Relaxed surfaces of CdZn2O3 (Cmc21)

Miller indices refer to the conventional cell with roughly a = 10.1 Å, b = 5.8 Å, c = 5.4 Å. A slab's termination, or an adsorbate's site, needn't be the most stable one. Unless it was free, the lattice is the bulk crystal's, which may come from another functional.

A (010) slab with H2O added as an adsorbate (12 Cd, 2 H, 37 O and 24 Zn atoms), relaxed in r2SCAN with the first 24 atoms held:
75
Lattice="-10.6524 0 0 -5.3262 -10.1198 0 0 0 21.3643" pbc="T T F"
O -6.137 -8.251 5.925
O -6.153 -1.877 5.947
O -11.261 -1.818 5.943
O -11.271 -8.299 5.96
O -11.464 -5.06 6.285
O -5.451 -5.054 6.298
Cd -2.934 -5.058 6.308
Zn -13.044 -8.445 6.433
Zn -7.926 -8.364 6.413
Cd -7.58 -5.059 6.384
Zn -7.938 -1.755 6.446
Zn -2.385 -1.679 6.403
Cd -5.362 -10.053 6.777
Cd -5.351 -0.071 6.759
O -8.486 -10.112 6.909
Zn -10.727 -6.705 6.877
Zn -10.721 -3.414 6.866
O -8.502 -0.005 6.925
Zn -5.327 -6.895 6.97
Zn -5.334 -3.224 6.998
O -8.734 -6.763 7.065
O -8.731 -3.365 7.093
O -14.039 -7.014 7.174
O -3.391 -3.091 7.156
O -11.376 -6.918 8.821
O -6.109 -6.923 8.839
O -11.376 -3.176 8.822
O -6.107 -3.231 8.849
O -5.829 -10.098 9.012
Zn -13.327 -6.78 9.029
Zn -8.072 -6.775 9.008
Zn -8.074 -3.364 9.021
Zn -2.671 -3.321 9.019
O -5.835 -0.023 9.037
Cd -13.382 -10.095 9.142
Cd -2.713 -0.021 9.112
Cd -5.375 -5.082 9.727
Cd -10.729 -5.046 9.693
Zn -10.688 -8.422 9.822
O -8.508 -5.073 9.841
O -3.16 -5.046 9.8
Zn -5.392 -8.42 9.894
Zn -10.7 -1.671 9.859
Zn -5.377 -1.73 9.858
O -8.731 -8.296 10.025
O -8.739 -1.841 10.014
O -14.083 -8.256 10.051
O -3.42 -1.841 10.059
O -11.395 -8.251 11.714
O -6.069 -1.882 11.747
O -11.387 -1.74 11.744
O -6.062 -8.38 11.781
Zn -13.365 -8.356 11.933
Zn -8.031 -8.42 11.927
O -5.827 -5.07 11.947
O -11.179 -5.05 11.916
Zn -8.04 -1.754 11.914
Zn -2.695 -1.69 11.935
Cd -2.713 -5.067 12.078
Cd -8.022 -5.04 12.096
Zn -5.214 -6.817 12.443
Zn -10.457 -6.748 12.404
Zn -5.114 -3.369 12.45
Zn -10.544 -3.314 12.389
Cd -10.755 -10.118 12.567
O -8.338 0 12.641
O -8.619 -10.115 12.71
Cd -10.46 -0.01 12.833
O -14.077 -6.89 12.922
O -8.688 -6.906 12.897
O -8.766 -3.212 12.905
O -3.34 -3.199 12.934
H -2.287 -0.006 13.85
O -6.745 -10.113 14.416
H -1.498 -0.705 15.059

A (010) slab with H2O added as an adsorbate (12 Cd, 2 H, 37 O and 24 Zn atoms), relaxed in r2SCAN with the first 24 atoms held:
75
Lattice="-10.6524 0 0 -5.3262 -10.1198 0 0 0 21.3643" pbc="T T F"
O -6.137 -8.251 5.925
O -6.153 -1.877 5.947
O -11.261 -1.818 5.943
O -11.271 -8.299 5.96
O -11.464 -5.06 6.285
O -5.451 -5.054 6.298
Cd -2.934 -5.058 6.308
Zn -13.044 -8.445 6.433
Zn -7.926 -8.364 6.413
Cd -7.58 -5.059 6.384
Zn -7.938 -1.755 6.446
Zn -2.385 -1.679 6.403
Cd -5.362 -10.053 6.777
Cd -5.351 -0.071 6.759
O -8.486 -10.112 6.909
Zn -10.727 -6.705 6.877
Zn -10.721 -3.414 6.866
O -8.502 -0.005 6.925
Zn -5.327 -6.895 6.97
Zn -5.334 -3.224 6.998
O -8.734 -6.763 7.065
O -8.731 -3.365 7.093
O -14.039 -7.014 7.174
O -3.391 -3.091 7.156
O -11.375 -6.932 8.81
O -6.112 -6.891 8.83
O -11.378 -3.187 8.821
O -6.108 -3.245 8.848
O -5.833 -10.073 9.033
Zn -13.325 -6.798 9.021
Zn -8.073 -6.752 8.998
Zn -8.073 -3.354 9.013
Zn -2.678 -3.328 9.023
Cd -13.368 -10.101 9.142
O -5.825 -0.028 9.05
Cd -2.728 -0.014 9.128
Cd -10.77 -5.063 9.711
Zn -10.669 -8.421 9.83
O -8.543 -5.057 9.831
Cd -5.348 -5.084 9.768
O -3.13 -5.066 9.8
Zn -10.732 -1.676 9.83
Zn -5.414 -8.362 9.901
Zn -5.351 -1.746 9.859
O -8.716 -8.263 10.02
O -8.768 -1.839 10.015
O -14.094 -8.27 10.051
O -3.399 -1.85 10.057
O -11.372 -8.168 11.7
O -6.061 -1.965 11.718
O -6.064 -8.371 11.797
O -11.402 -1.693 11.767
Zn -8.039 -8.494 11.924
Zn -13.331 -8.269 11.907
O -11.181 -5.053 11.944
Zn -8.006 -1.832 11.89
O -5.809 -5.097 11.951
Cd -7.992 -4.976 12.022
Zn -2.744 -1.637 11.997
Cd -2.736 -5.138 12.086
Cd -15.585 -10.092 12.429
Zn -10.411 -6.724 12.44
Zn -10.61 -3.301 12.412
Zn -5.068 -3.405 12.454
O -8.79 -10.1 12.606
O -8.129 0 12.568
Cd -5.59 -0.007 12.553
Zn -5.337 -6.812 12.809
O -8.619 -6.887 12.912
O -8.818 -3.214 12.904
O -3.287 -3.236 12.907
O -14.12 -6.929 12.974
H -7.575 -6.85 13.928
O -6.634 -6.748 14.379
H -6.564 -7.375 15.104

A (010) slab with H2O added as an adsorbate (12 Cd, 2 H, 37 O and 24 Zn atoms), relaxed in r2SCAN with the first 24 atoms held:
75
Lattice="-10.6524 0 0 -5.3262 -10.1198 0 0 0 21.3643" pbc="T T F"
O -6.137 -8.251 5.925
O -6.153 -1.877 5.947
O -11.261 -1.818 5.943
O -11.271 -8.299 5.96
O -11.464 -5.06 6.285
O -5.451 -5.054 6.298
Cd -2.934 -5.058 6.308
Zn -13.044 -8.445 6.433
Zn -7.926 -8.364 6.413
Cd -7.58 -5.059 6.384
Zn -7.938 -1.755 6.446
Zn -2.385 -1.679 6.403
Cd -5.362 -10.053 6.777
Cd -5.351 -0.071 6.759
O -8.486 -10.112 6.909
Zn -10.727 -6.705 6.877
Zn -10.721 -3.414 6.866
O -8.502 -0.005 6.925
Zn -5.327 -6.895 6.97
Zn -5.334 -3.224 6.998
O -8.734 -6.763 7.065
O -8.731 -3.365 7.093
O -14.039 -7.014 7.174
O -3.391 -3.091 7.156
O -11.371 -6.899 8.823
O -6.111 -6.91 8.834
O -11.374 -3.204 8.818
O -6.111 -3.213 8.839
Zn -13.32 -6.789 9.021
Zn -8.078 -6.767 9.009
Zn -8.077 -3.345 9.012
Zn -2.666 -3.344 9.009
O -5.825 -0.015 9.05
O -0.506 -0.004 9.034
Cd -13.369 -10.096 9.143
Cd -2.726 -0.029 9.127
Cd -5.411 -5.063 9.735
Cd -10.701 -5.041 9.749
Zn -10.664 -8.404 9.826
O -8.475 -5.055 9.84
O -3.191 -5.063 9.788
Zn -5.418 -8.412 9.858
Zn -10.727 -1.726 9.881
Zn -5.353 -1.728 9.861
O -8.71 -8.288 10.018
O -8.755 -1.831 10.018
O -14.105 -8.261 10.051
O -3.4 -1.876 10.057
O -11.379 -8.165 11.69
O -6.052 -1.96 11.725
O -6.075 -8.411 11.788
O -11.386 -1.737 11.784
Zn -13.323 -8.278 11.908
O -11.147 -5.018 11.938
Zn -8.012 -1.841 11.89
Zn -2.708 -1.62 11.942
Zn -8.073 -8.475 11.978
Cd -13.327 -5.127 12.002
O -5.838 -5.065 11.959
Cd -8.053 -4.978 12.101
Zn -5.268 -6.817 12.44
Zn -10.405 -6.712 12.426
Cd -10.258 -0.023 12.434
Zn -5.079 -3.392 12.47
O -13.455 -10.115 12.569
Cd -10.915 -10.112 12.552
O -3.462 -0.006 12.605
Zn -10.663 -3.306 12.789
O -14.126 -6.886 12.919
O -8.626 -6.884 12.89
O -3.287 -3.227 12.932
O -8.795 -3.18 12.96
H -2.23 -3.271 13.938
O -11.937 -3.372 14.377
H -11.855 -2.74 15.096

A (010) slab with H2O added as an adsorbate (12 Cd, 2 H, 37 O and 24 Zn atoms), relaxed in r2SCAN with the first 24 atoms held:
75
Lattice="-10.6524 0 0 -5.3262 -10.1198 0 0 0 21.3643" pbc="T T F"
O -6.137 -8.251 5.925
O -6.153 -1.877 5.947
O -11.261 -1.818 5.943
O -11.271 -8.299 5.96
O -11.464 -5.06 6.285
O -5.451 -5.054 6.298
Cd -2.934 -5.058 6.308
Zn -13.044 -8.445 6.433
Zn -7.926 -8.364 6.413
Cd -7.58 -5.059 6.384
Zn -7.938 -1.755 6.446
Zn -2.385 -1.679 6.403
Cd -5.362 -10.053 6.777
Cd -5.351 -0.071 6.759
O -8.486 -10.112 6.909
Zn -10.727 -6.705 6.877
Zn -10.721 -3.414 6.866
O -8.502 -0.005 6.925
Zn -5.327 -6.895 6.97
Zn -5.334 -3.224 6.998
O -8.734 -6.763 7.065
O -8.731 -3.365 7.093
O -14.039 -7.014 7.174
O -3.391 -3.091 7.156
O -11.376 -6.92 8.788
O -6.103 -6.876 8.832
O -11.358 -3.242 8.847
O -6.107 -3.203 8.884
Zn -13.318 -6.81 9.027
Zn -8.067 -6.749 8.971
Zn -8.078 -3.35 9.022
Zn -2.663 -3.334 9.019
O -5.821 -0.053 8.992
Cd -2.754 -0.073 9.115
Cd -8.031 -0.001 9.148
O -0.53 -0.011 9.053
Cd -5.335 -5.046 9.729
Zn -10.687 -8.442 9.783
Zn -5.405 -8.402 9.826
Cd -10.776 -5.115 9.809
O -8.54 -5.069 9.83
O -3.124 -5.071 9.815
Zn -10.693 -1.729 9.854
O -14.112 -8.283 10.025
O -8.717 -8.279 9.953
Zn -5.398 -1.692 9.954
O -3.435 -1.887 10.073
O -8.733 -1.849 10.065
O -11.396 -8.308 11.567
O -6.104 -8.258 11.737
Zn -8.062 -8.499 11.787
O -11.427 -1.861 11.758
Zn -13.318 -8.417 11.893
O -6.04 -1.726 11.87
Cd -8.055 -5.005 11.993
O -5.862 -5.048 11.954
Zn -8.015 -1.709 11.996
Zn -2.76 -1.71 11.988
O -11.091 -5.159 12.07
Cd -2.661 -5.046 12.08
Zn -5.125 -6.763 12.4
Zn -10.522 -3.369 12.481
Zn -5.182 -3.316 12.464
Cd -10.609 0 12.495
O -8.535 -10.105 12.645
O -13.848 -10.102 12.658
Zn -10.807 -6.925 12.819
Cd -10.69 -9.964 12.908
O -14.005 -6.91 12.887
O -8.736 -6.934 12.879
O -8.727 -3.225 12.936
O -3.394 -3.248 12.937
H -8.534 -7.098 13.808
O -10.943 -8.192 14.305
H -11.803 -8.181 14.737

A (010) slab with NH3 added as an adsorbate (12 Cd, 3 H, 1 N, 36 O and 24 Zn atoms), relaxed in r2SCAN with the first 24 atoms held:
76
Lattice="-10.6524 0 0 -5.3262 -10.1198 0 0 0 21.3643" pbc="T T F"
O -6.137 -8.251 5.925
O -6.153 -1.877 5.947
O -11.261 -1.818 5.943
O -11.271 -8.299 5.96
O -11.464 -5.06 6.285
O -5.451 -5.054 6.298
Cd -2.934 -5.058 6.308
Zn -13.044 -8.445 6.433
Zn -7.926 -8.364 6.413
Cd -7.58 -5.059 6.384
Zn -7.938 -1.755 6.446
Zn -2.385 -1.679 6.403
Cd -5.362 -10.053 6.777
Cd -5.351 -0.071 6.759
O -8.486 -10.112 6.909
Zn -10.727 -6.705 6.877
Zn -10.721 -3.414 6.866
O -8.502 -0.005 6.925
Zn -5.327 -6.895 6.97
Zn -5.334 -3.224 6.998
O -8.734 -6.763 7.065
O -8.731 -3.365 7.093
O -14.039 -7.014 7.174
O -3.391 -3.091 7.156
O -11.371 -6.938 8.837
O -6.116 -6.897 8.821
O -11.38 -3.195 8.806
O -6.104 -3.206 8.862
O -5.834 -10.098 9.049
Zn -13.318 -6.788 9.034
Zn -8.083 -6.764 8.997
Zn -8.066 -3.355 9.03
Zn -2.679 -3.33 9.012
O -5.836 -0.022 9.001
Cd -13.373 -10.099 9.132
Cd -2.73 -0.023 9.128
Cd -10.731 -5.059 9.693
Cd -5.373 -5.063 9.719
Zn -5.371 -8.381 9.848
O -8.508 -5.064 9.845
O -3.158 -5.056 9.802
Zn -10.685 -1.705 9.824
Zn -10.711 -8.456 9.863
Zn -5.399 -1.69 9.898
O -8.747 -8.28 10.003
O -3.436 -1.858 10.043
O -8.73 -1.833 10.034
O -14.068 -8.268 10.066
O -6.071 -8.201 11.724
O -11.394 -1.905 11.705
O -11.38 -8.412 11.758
O -6.06 -1.719 11.786
Zn -8.039 -8.339 11.891
O -11.166 -5.058 11.922
O -5.825 -5.06 11.939
Zn -2.707 -1.779 11.916
Zn -8.035 -1.665 11.944
Zn -13.354 -8.453 11.956
Cd -8.019 -5.1 12.095
Cd -2.702 -5.019 12.077
Zn -10.57 -6.811 12.375
Zn -5.077 -6.754 12.439
Zn -10.413 -3.369 12.41
Zn -5.232 -3.308 12.409
Cd -5.496 -10.118 12.541
O -8.256 -10.114 12.617
O -8.687 0 12.694
Cd -10.39 -10.116 12.851
O -13.956 -6.9 12.928
O -8.793 -6.915 12.91
O -8.644 -3.215 12.912
O -3.453 -3.21 12.932
H -12.811 -10.118 14.038
N -11.907 -10.11 14.556
H -11.89 -9.291 15.152
H -6.551 -0.806 15.155

A (010) slab with NH3 added as an adsorbate (12 Cd, 3 H, 1 N, 36 O and 24 Zn atoms), relaxed in r2SCAN with the first 24 atoms held:
76
Lattice="-10.6524 0 0 -5.3262 -10.1198 0 0 0 21.3643" pbc="T T F"
O -6.137 -8.251 5.925
O -6.153 -1.877 5.947
O -11.261 -1.818 5.943
O -11.271 -8.299 5.96
O -11.464 -5.06 6.285
O -5.451 -5.054 6.298
Cd -2.934 -5.058 6.308
Zn -13.044 -8.445 6.433
Zn -7.926 -8.364 6.413
Cd -7.58 -5.059 6.384
Zn -7.938 -1.755 6.446
Zn -2.385 -1.679 6.403
Cd -5.362 -10.053 6.777
Cd -5.351 -0.071 6.759
O -8.486 -10.112 6.909
Zn -10.727 -6.705 6.877
Zn -10.721 -3.414 6.866
O -8.502 -0.005 6.925
Zn -5.327 -6.895 6.97
Zn -5.334 -3.224 6.998
O -8.734 -6.763 7.065
O -8.731 -3.365 7.093
O -14.039 -7.014 7.174
O -3.391 -3.091 7.156
O -11.377 -6.919 8.816
O -6.107 -6.921 8.84
O -11.373 -3.176 8.827
O -6.112 -3.229 8.843
O -5.84 -10.1 9.01
Zn -13.327 -6.783 9.026
Zn -8.069 -6.772 9.007
Zn -8.079 -3.362 9.019
Zn -2.668 -3.324 9.02
O -5.833 -0.023 9.041
Cd -13.381 -10.099 9.144
Cd -2.725 -0.022 9.118
Cd -10.73 -5.051 9.691
Cd -5.372 -5.076 9.718
Zn -10.685 -8.419 9.822
O -8.508 -5.07 9.844
O -3.157 -5.051 9.801
Zn -5.399 -8.426 9.892
Zn -10.712 -1.666 9.868
Zn -5.373 -1.734 9.856
O -14.088 -8.258 10.048
O -8.729 -8.289 10.024
O -8.749 -1.843 10.014
O -3.417 -1.849 10.06
O -11.394 -8.223 11.705
O -6.074 -1.909 11.733
O -6.058 -8.393 11.782
O -11.382 -1.715 11.763
Zn -8.033 -8.446 11.931
Zn -13.361 -8.343 11.922
O -11.164 -5.056 11.919
O -5.824 -5.065 11.938
Zn -8.042 -1.772 11.906
Zn -2.702 -1.67 11.948
Cd -2.7 -5.087 12.076
Cd -8.018 -5.029 12.094
Zn -10.422 -6.751 12.406
Zn -5.22 -6.815 12.41
Zn -5.087 -3.369 12.439
Zn -10.556 -3.309 12.38
Cd -5.472 -0.001 12.542
O -8.285 0 12.624
O -8.668 -10.115 12.687
O -14.093 -6.899 12.933
O -8.653 -6.909 12.91
O -8.78 -3.211 12.915
O -3.314 -3.212 12.928
Cd -10.414 -0.002 12.862
H -7.497 -10.116 14.053
N -1.269 -0.012 14.575
H -6.567 -9.326 15.188
H -1.256 -0.84 15.158

A (010) slab (12 Cd, 36 O and 24 Zn atoms), relaxed in r2SCAN with the first 24 atoms held:
72
Lattice="-10.6524 0 0 -5.3262 -10.1198 0 0 0 21.3643" pbc="T T F"
O -6.137 -8.251 5.925
O -6.153 -1.877 5.947
O -11.261 -1.818 5.943
O -11.271 -8.299 5.96
O -11.464 -5.06 6.285
O -5.451 -5.054 6.298
Cd -2.934 -5.058 6.308
Zn -13.044 -8.445 6.433
Zn -7.926 -8.364 6.413
Cd -7.58 -5.059 6.384
Zn -7.938 -1.755 6.446
Zn -2.385 -1.679 6.403
Cd -5.362 -10.053 6.777
Cd -5.351 -0.071 6.759
O -8.486 -10.112 6.909
Zn -10.727 -6.705 6.877
Zn -10.721 -3.414 6.866
O -8.502 -0.005 6.925
Zn -5.327 -6.895 6.97
Zn -5.334 -3.224 6.998
O -8.734 -6.763 7.065
O -8.731 -3.365 7.093
O -14.039 -7.014 7.174
O -3.391 -3.091 7.156
O -11.37 -6.913 8.835
O -6.119 -6.907 8.818
O -11.383 -3.184 8.802
O -6.103 -3.231 8.859
Zn -13.319 -6.769 9.033
Zn -8.084 -6.775 8.994
Zn -8.068 -3.374 9.03
Zn -2.679 -3.317 9.01
O -5.847 -0.022 9.012
Cd -13.395 -10.099 9.148
O -5.818 -10.098 9.056
Cd -2.706 -0.023 9.122
Cd -5.372 -5.083 9.735
Cd -10.732 -5.037 9.709
Zn -10.729 -8.436 9.831
O -8.509 -5.082 9.848
O -3.157 -5.038 9.804
Zn -10.657 -1.707 9.833
Zn -5.343 -8.379 9.855
Zn -5.42 -1.713 9.867
O -8.764 -8.293 10.003
O -8.707 -1.852 10.028
O -3.454 -1.843 10.044
O -14.045 -8.247 10.06
O -6.05 -8.152 11.711
O -11.374 -1.954 11.693
O -11.391 -8.429 11.769
O -6.069 -1.7 11.797
Zn -7.994 -8.285 11.864
O -11.164 -5.064 11.934
Zn -2.662 -1.833 11.891
Zn -13.382 -8.476 11.993
O -5.823 -5.054 11.952
Zn -8.063 -1.642 11.983
Cd -8.015 -5.131 12.1
Cd -2.698 -4.99 12.08
Zn -10.602 -6.814 12.409
Zn -10.378 -3.384 12.429
Zn -5.266 -3.305 12.444
Cd -10.237 -10.119 12.479
Zn -5.043 -6.74 12.458
O -8.108 -10.114 12.571
Cd -5.598 -10.118 12.568
O -8.801 0 12.58
O -13.918 -6.877 12.915
O -8.817 -6.938 12.911
O -8.605 -3.239 12.901
O -3.477 -3.19 12.933
